Relaxed structures from a DFT study of these cases:
- (cyclopentadienyl)tris(dimethylamido)hafnium adsorbed on a full inhibitor layer of hexanethiol (bound by HexSH + OH* → C6H13S* + H2O; 4.2 per nm²) on amorphous HfO2 with 6.7 OH per nm²
- the reaction [C6H13S]* + HfCp(NMe2)3 → NMe2* + [C6H13S]Hf(C5H5)(NMe2)2 (HfCp(NMe2)3 = (cyclopentadienyl)tris(dimethylamido)hafnium) at a full inhibitor layer of hexanethiol (bound by HexSH + OH* → C6H13S* + H2O; 4.2 per nm²) on amorphous HfO2 with 6.7 OH per nm²
- the reaction O-H* + HfCp(NMe2)3 → O-Hf(C5H5)(NMe2)2* + HNMe2 (HfCp(NMe2)3 = (cyclopentadienyl)tris(dimethylamido)hafnium) at a full inhibitor layer of hexanethiol (bound by HexSH + OH* → C6H13S* + H2O; 4.2 per nm²) on amorphous HfO2 with 6.7 OH per nm²
- (cyclopentadienyl)tris(dimethylamido)hafnium adsorbed on a full inhibitor layer of hexanethiol (bound by HexSH + OH* → C6H13S* + H2O; 4.2 per nm²), less one molecule per cell, on amorphous HfO2 with 6.7 OH per nm²
- the reaction [C6H13S]* + HfCp(NMe2)3 → NMe2* + [C6H13S]Hf(C5H5)(NMe2)2 (HfCp(NMe2)3 = (cyclopentadienyl)tris(dimethylamido)hafnium) at a full inhibitor layer of hexanethiol (bound by HexSH + OH* → C6H13S* + H2O; 4.2 per nm²), less one molecule per cell, on amorphous HfO2 with 6.7 OH per nm²
- the reaction O-H* + HfCp(NMe2)3 → O-Hf(C5H5)(NMe2)2* + HNMe2 (HfCp(NMe2)3 = (cyclopentadienyl)tris(dimethylamido)hafnium) at a full inhibitor layer of hexanethiol (bound by HexSH + OH* → C6H13S* + H2O; 4.2 per nm²), less one molecule per cell, on amorphous HfO2 with 6.7 OH per nm²

They can include metastable forms and reference structures, such as a clean host or a free molecule. Learned potentials proposed many of the starting structures, and made any amorphous part.

A slab (C35H85Hf29N3O59S4), relaxed in r2SCAN+rVV10 with the first 49 atoms held:
215
Lattice="11.0452 0 0 -0.3012 10.8186 0 0 0 35" pbc="T T F"
H 3.936 6.808 6
O 4.147 7.473 6.655
H 0.503 1.544 7.021
H 2.618 3.776 7.005
O 1.034 0.885 7.479
O 1.971 3.436 7.627
H 6.892 8.544 7.691
O 1.544 9.102 7.87
O 9.528 8.735 8.066
Hf 3.057 7.979 8.209
H 4.377 10.627 8.22
O 2.018 6.307 8.3
O 4.565 9.685 8.311
O 6.901 8.257 8.61
Hf -0.088 9.996 8.559
O 10.165 4.413 8.75
Hf 2.333 1.742 8.914
O 4.261 1.958 8.916
Hf 1.026 4.792 8.981
H 6.879 6.044 8.958
O 9.872 0.572 9.287
O 6.962 5.309 9.578
O 7.571 2.533 9.751
Hf 8.725 8.243 9.782
O 1.72 0.124 9.932
Hf 5.617 9.168 10.042
O 1.548 3.061 10.13
Hf 8.717 4.309 10.109
O 3.958 7.954 10.117
Hf 5.618 2.347 10.356
O 9.403 6.454 10.389
O 10.53 9.066 10.431
O 5.564 0.263 10.567
Hf 8.797 1.012 10.78
O 7.66 9.826 10.836
O 0.983 5.385 10.872
O 5.046 4.194 10.951
O 6.887 7.56 10.973
O 9.74 2.813 11.216
Hf 6.206 5.764 11.69
O 1.466 8.172 11.661
Hf 0.733 10.249 11.7
Hf -0.152 6.857 11.828
Hf 0.517 3.438 11.92
O 7.726 4.499 11.956
O 4.279 2.079 12.061
O 6.846 1.814 12.203
Hf 3.387 7.977 12.179
O 5.192 9.052 12.168
O 9.965 0.191 12.263
O 1.004 1.501 12.362
O 4.177 6.15 12.357
O 10.281 5.029 12.608
O 2.799 10.189 12.589
Hf 5.126 0.315 12.682
Hf 7.375 8.714 12.739
Hf 4.021 3.962 12.802
O 9.395 8.117 12.797
O 2.037 4.135 13.186
O 6.819 6.868 13.405
O 6.657 10.448 13.541
Hf 7.377 3.183 13.594
O 5.772 4.39 13.617
O 0.424 9.898 13.71
O 0.4 6.846 13.901
Hf 10.776 1.072 13.995
O 8.837 1.8 14.287
O -0.028 3.14 14.27
O 3.047 8.074 14.257
O 3.783 2.757 14.523
O 4.418 0.141 14.649
Hf 10.285 5.126 14.59
Hf 10.132 8.61 14.739
Hf 2.222 10.079 14.745
O 8.282 4.745 14.803
O 7.898 8.705 14.916
O 6.452 1.926 15.046
O 1.574 1.157 15.064
Hf 1.932 3.311 15.148
Hf 7.875 0.26 15.153
Hf 7.506 6.657 15.275
H 4.934 7.58 15.266
O 3.305 5.208 15.42
Hf 1.905 6.82 15.392
O 9.574 10.536 15.352
O 9.523 6.832 15.602
O 0.831 5.032 15.848
O 0.92 8.592 15.812
O 5.516 7.104 15.885
Hf 4.6 1.699 15.997
H 6.28 3.545 16.629
O 5.333 3.568 16.805
O 2.857 2.69 16.948
H 7.964 3.747 16.933
Hf 4.519 5.512 16.932
O 3.05 7.118 17.123
S 3.078 10.426 17.258
H 1.142 0.448 17.435
S 6.766 0.483 17.42
H 3.148 8.027 17.458
H 3.073 3.376 17.642
H 9.974 5.156 17.755
S 7.116 5.838 17.751
H 5.643 9.072 17.802
H 9.953 3.41 17.915
C 8.017 4.238 17.907
H 7.393 9.185 18.044
H 1.03 8.761 18.097
C 1.826 0.008 18.163
C 9.49 4.332 18.29
C 6.436 9.671 18.254
H 9.953 10.212 18.303
H 1.587 5.496 18.468
H 7.476 3.625 18.632
N 3.576 4.819 18.667
C 0.914 9.583 18.803
H 2.081 0.783 18.887
H 10.054 8.679 19.148
C 10.461 9.696 19.129
C 2.311 5.249 19.245
H 5.346 3.855 19.301
H 9.93 1.512 19.738
C 4.412 4.244 19.711
H 1.474 9.309 19.707
C 9.772 4.431 19.788
H 10.603 6.411 19.822
C 6.238 9.807 19.752
H 1.889 4.445 19.864
H 2.427 6.133 19.894
H 5.246 10.232 19.946
H 10.729 3.941 19.993
H 5.579 7.787 20.134
H 7.317 7.987 20.142
H 3.897 3.425 20.236
H 8.889 6.365 20.2
H 6.971 10.517 20.151
H 0.536 1.365 20.313
H 9.021 3.845 20.334
C 9.837 5.838 20.362
C 10.55 1.061 20.524
H 4.664 5.003 20.469
C 6.382 8.464 20.458
C 10.11 10.363 20.456
H 9.074 10.109 20.714
H 5.758 1.698 21.174
H 10.722 9.916 21.248
H 2.174 0.182 21.278
H 3.922 0.38 21.3
H 6.194 4.295 21.698
C 10.175 5.817 21.847
C 3.029 0.374 21.93
C 10.135 1.587 21.892
H 0.202 7.694 21.942
H 10.296 2.661 21.988
H 0.031 5.208 21.996
C 6.367 8.59 21.974
H 9.077 1.386 22.079
C 6.196 2.094 22.078
H 9.525 7.846 22.28
H 5.463 9.131 22.284
H 7.219 9.206 22.291
C 6.428 3.467 22.35
H 9.374 5.302 22.391
H 5.572 6.638 22.363
H 7.322 6.712 22.418
C 10.399 7.204 22.429
H 3.541 5.038 22.542
H 3.005 9.146 22.472
S 2.76 2.062 22.596
H 10.717 1.104 22.68
C 6.412 7.254 22.702
C 2.82 10.1 22.987
C 6.648 1.349 23.189
H 0.705 9.788 23.203
H 6.597 0.276 23.294
C 3.313 5.405 23.548
H 10.608 7.164 23.5
C 7.026 3.567 23.627
H 2.216 5.465 23.622
H 3.709 6.426 23.643
H 3.689 10.286 23.632
C 1.572 9.974 23.848
Hf 4.676 2.754 23.989
C 7.152 2.26 24.149
H 7.323 4.482 24.117
C 6.351 7.421 24.214
H 1.684 0.115 24.339
H 1.778 7.898 24.379
H 5.475 8.012 24.502
N 3.853 4.52 24.563
H 7.236 7.945 24.586
H 6.281 6.462 24.73
C 1.664 8.865 24.885
H 7.573 2.009 25.11
H 10.586 8.8 25.199
H 2.573 8.996 25.488
N 4.551 1.57 25.633
H 6.282 0.381 25.765
H 2.599 2.386 25.768
C 0.453 8.814 25.808
C 3.623 5.041 25.892
H 4.06 6.044 26.009
H 2.548 5.133 26.106
H 0.448 6.678 26.163
C 5.339 0.548 26.282
H 2.739 0.71 26.309
C 3.252 1.681 26.29
H 4.495 10.409 26.302
H 0.408 9.739 26.393
H 4.066 4.39 26.647
C 0.468 7.609 26.737
H 5.561 0.81 27.327
H 3.359 2.023 27.33
H 1.374 7.596 27.348
H 10.655 7.604 27.411

A slab (C20H55Hf28NO59S3), relaxed in r2SCAN+rVV10 with the first 49 atoms held:
166
Lattice="11.0452 0 0 -0.3012 10.8186 0 0 0 35" pbc="T T F"
H 3.936 6.808 6
O 4.147 7.473 6.655
H 0.503 1.544 7.021
H 2.618 3.776 7.005
O 1.034 0.885 7.479
O 1.971 3.436 7.627
H 6.892 8.544 7.691
O 1.544 9.102 7.869
O 9.528 8.735 8.066
Hf 3.057 7.979 8.209
H 4.377 10.627 8.22
O 2.018 6.307 8.3
O 4.565 9.685 8.311
O 6.901 8.257 8.61
Hf -0.088 9.996 8.559
O 10.165 4.413 8.75
Hf 2.333 1.742 8.914
O 4.261 1.958 8.916
Hf 1.026 4.792 8.981
H 6.879 6.044 8.958
O 9.872 0.572 9.287
O 6.962 5.309 9.578
O 7.571 2.533 9.751
Hf 8.725 8.243 9.782
O 1.72 0.124 9.932
Hf 5.617 9.168 10.042
O 1.548 3.061 10.13
Hf 8.717 4.309 10.109
O 3.958 7.954 10.117
Hf 5.618 2.347 10.356
O 9.403 6.454 10.389
O 10.53 9.066 10.431
O 5.564 0.263 10.567
Hf 8.797 1.012 10.78
O 7.66 9.826 10.836
O 0.983 5.385 10.872
O 5.046 4.194 10.951
O 6.887 7.56 10.973
O 9.74 2.813 11.216
Hf 6.206 5.764 11.69
O 1.466 8.172 11.661
Hf 0.733 10.249 11.7
Hf -0.152 6.857 11.828
Hf 0.517 3.438 11.92
O 7.726 4.499 11.956
O 4.279 2.079 12.061
O 6.846 1.814 12.203
Hf 3.387 7.977 12.179
O 5.192 9.052 12.168
O 9.969 0.19 12.26
O 1.007 1.501 12.362
O 4.178 6.152 12.361
O 10.279 5.03 12.612
O 2.8 10.187 12.59
Hf 5.132 0.318 12.682
Hf 7.377 8.715 12.737
Hf 4.022 3.962 12.8
O 9.396 8.12 12.796
O 2.038 4.135 13.188
O 6.824 6.868 13.398
O 6.661 10.449 13.54
Hf 7.382 3.185 13.593
O 5.775 4.391 13.608
O 0.423 9.895 13.71
O 0.393 6.845 13.908
Hf 10.777 1.072 13.994
O 8.84 1.794 14.282
O -0.027 3.14 14.266
O 3.037 8.067 14.262
O 3.791 2.77 14.523
O 4.422 0.154 14.644
Hf 10.273 5.123 14.596
Hf 10.129 8.608 14.742
Hf 2.222 10.087 14.739
O 8.27 4.736 14.839
O 7.891 8.705 14.917
O 6.463 1.927 15.031
O 1.572 1.16 15.067
Hf 1.936 3.313 15.148
Hf 7.878 0.257 15.155
H 4.881 7.501 15.168
Hf 7.488 6.662 15.275
O 9.574 10.534 15.35
O 3.283 5.205 15.443
Hf 1.889 6.823 15.403
O 9.51 6.831 15.604
O 5.467 7.072 15.817
O 0.909 8.593 15.825
O 0.812 5.026 15.858
Hf 4.631 1.714 15.992
H 6.331 3.605 16.614
O 5.385 3.605 16.8
O 2.887 2.682 16.943
Hf 4.499 5.519 16.956
O 3.023 7.109 17.154
S 3.119 10.418 17.205
S 6.779 0.525 17.432
H 8.155 3.963 17.364
H 3.127 8.024 17.47
H 1.257 0.55 17.606
H 3.102 3.385 17.622
H 5.629 9.111 17.678
S 7.021 6.042 17.779
H 9.857 5.832 17.993
C 1.988 0.053 18.248
C 8.093 4.618 18.236
H 0.822 8.92 18.189
C 6.251 9.75 18.308
H 7.231 9.277 18.41
H 10.162 4.178 18.485
H 1.626 5.547 18.457
N 3.569 4.756 18.678
C 9.502 5.037 18.658
C 1.084 9.663 18.946
H 2.359 0.789 18.963
H 7.589 4.067 19.034
H 10.113 10.415 19.122
C 2.26 5.091 19.216
H 5.315 3.742 19.3
H 4.743 10.635 19.543
H 1.752 4.186 19.581
H 4.402 8.179 19.605
H 1.84 9.206 19.599
H 0.668 1.913 19.72
C 4.338 4.035 19.686
C 5.6 9.964 19.663
H 8.898 7.465 19.81
C -0.155 10.002 19.779
H 3.816 3.116 20.002
C 9.646 5.464 20.117
H 2.331 5.785 20.067
H 10.492 9.061 20.168
H 10.703 5.699 20.295
C 5.126 8.656 20.281
H 6.304 10.468 20.334
H 10.122 1.756 20.426
H 5.966 7.957 20.366
H 7.738 6.382 20.539
C 8.799 6.656 20.545
C 0.145 1.621 20.636
H 4.49 4.646 20.587
H 9.413 4.61 20.765
C 0.405 0.147 20.943
H 1.444 0.03 21.279
H 3.635 9.554 21.544
H 0.376 3.576 21.576
H 3.285 7.079 21.613
C 4.481 8.861 21.644
H 8.319 9.152 21.65
C 0.572 2.523 21.785
H 10.529 10.686 21.802
C 9.174 7.178 21.927
H 10.224 7.497 21.919
H 1.642 2.417 21.983
C 3.999 7.568 22.286
H 5.197 9.355 22.313
H 4.844 6.876 22.382
C 8.287 8.332 22.374
H 7.245 8.012 22.456
H 0.043 2.26 22.705
H 9.114 6.361 22.655
H 8.59 8.728 23.344
C 3.354 7.79 23.647
H 2.501 8.469 23.567
H 2.997 6.855 24.083
H 4.065 8.236 24.347

A molecule (C15H30HfN2S), relaxed in r2SCAN+rVV10:
49
C15H30HfN2S
C 0.46 -3.624 3.87
C -0.703 -2.861 3.251
C -0.646 -2.83 1.73
C -1.762 -2.009 1.099
C -1.702 -2 -0.422
C -2.645 -0.996 -1.07
S -2.256 0.758 -0.692
H 0.479 -4.659 3.521
H 0.401 -3.64 4.959
H 1.415 -3.168 3.594
H -0.715 -1.833 3.63
H -1.651 -3.309 3.567
H 0.319 -2.415 1.413
H -0.673 -3.857 1.344
H -1.702 -0.978 1.461
H -2.736 -2.394 1.423
H -1.938 -3.001 -0.805
H -0.674 -1.782 -0.737
H -2.659 -1.118 -2.154
H -3.666 -1.155 -0.715
Hf 0.116 1.245 -1.161
C 0.086 -0.329 -3.16
C -0.032 0.998 -3.644
C 1.177 1.675 -3.368
C 2.037 0.77 -2.698
C 1.365 -0.472 -2.585
H -0.671 -1.095 -3.222
H -0.903 1.416 -4.126
H 1.398 2.704 -3.604
H 3.032 0.993 -2.344
H 1.75 -1.363 -2.113
C -0.811 4.047 -1.707
N -0.008 3.234 -0.813
C 0.697 4.049 0.152
H -1.34 3.425 -2.434
H -1.576 4.605 -1.151
H -0.197 4.777 -2.256
H 1.324 3.431 0.793
H 1.342 4.789 -0.344
H -0.004 4.607 0.789
C 0.638 0.899 1.686
N 1.239 0.585 0.394
C 2.484 -0.122 0.586
H 1.304 1.533 2.29
H -0.312 1.427 1.565
H 0.436 -0.015 2.262
H 2.956 -0.359 -0.365
H 2.331 -1.063 1.136
H 3.193 0.478 1.175
